Relaxed surfaces of Nb2AsP (Pmn21)

Miller indices refer to the conventional cell with roughly a = 3.4 Å, b = 6.2 Å, c = 6.3 Å. A slab's termination, or an adsorbate's site, needn't be the most stable one. Unless it was free, the lattice is the bulk crystal's, which may come from another functional.

A (011) slab (6 As, 12 Nb and 6 P atoms), relaxed in PBEsol with the first 8 atoms held:
24
Lattice="3.3652 0 0 0 8.9081 0 0 0 26.9712" pbc="T T F"
P 0 1.609 11.834
As 0 5.405 12.429
Nb 1.683 3.37 12.572
Nb 0 7.957 12.714
Nb 0 1.612 14.313
Nb 1.683 6.102 14.352
P 1.683 8.576 14.521
As 1.683 3.484 15.137
P 0 6.22 7.47
As 0 1.222 7.894
Nb 1.683 8.023 8.175
Nb 0 3.823 8.346
Nb 1.683 1.954 9.837
Nb 0 6.386 9.939
P 1.683 4.409 10.081
As 1.683 8.287 10.69
P 0 5.751 16.294
As 0 0.666 16.865
Nb 1.683 7.524 16.999
Nb 0 3.197 17.199
Nb 1.683 1.383 18.69
Nb 0 5.851 18.74
P 1.683 3.893 18.965
As 1.683 7.775 19.585

A (101) slab (8 As, 16 Nb and 8 P atoms), relaxed in PBEsol with the first 12 atoms held:
32
Lattice="6.0849 0 0 0 7.3249 0 0 0 25.649" pbc="T T F"
Nb 1.547 1.655 11.156
Nb 4.537 5.317 11.156
Nb 4.467 2.348 11.514
Nb 1.618 6.01 11.514
As 5.752 0.167 12.281
As 0.332 3.83 12.281
P 2.724 2.269 13.368
P 3.361 5.932 13.368
Nb 1.547 0.108 14.145
Nb 4.537 3.771 14.145
Nb 4.467 0.802 14.503
Nb 1.618 4.464 14.503
P 3.371 1.729 7.476
P 2.714 5.391 7.476
Nb 1.651 3.246 8.274
Nb 4.433 6.908 8.274
Nb 1.688 0.274 8.595
Nb 4.397 3.936 8.595
As 5.776 1.776 9.187
As 0.309 5.439 9.187
P 3.369 0.162 10.425
P 2.716 3.825 10.425
As 0.339 2.277 15.225
As 5.745 5.94 15.225
P 2.74 0.664 16.454
P 3.344 4.327 16.454
Nb 4.616 2.179 17.047
Nb 1.469 5.842 17.047
Nb 1.51 2.866 17.39
Nb 4.575 6.528 17.39
As 0.298 0.717 18.308
As 5.787 4.379 18.308

A (001) slab (4 As, 8 Nb and 4 P atoms), relaxed in PBEsol with the first 6 atoms held:
16
Lattice="3.3652 0 0 0 6.0849 0 0 0 26.9056" pbc="T T F"
Nb 1.683 1.547 11.447
Nb 1.683 4.467 12.227
P 0 2.724 13.01
As 1.683 0.332 13.896
Nb 0 4.537 14.7
Nb 0 1.618 15.48
As 1.683 0.196 7.381
Nb 0 4.579 8.344
Nb 0 1.579 8.911
P 1.683 3.305 9.735
As 0 5.78 10.645
P 1.683 3.356 16.269
As 0 5.776 17.16
Nb 1.683 1.578 17.955
Nb 1.683 4.404 18.61
P 0 2.815 19.38
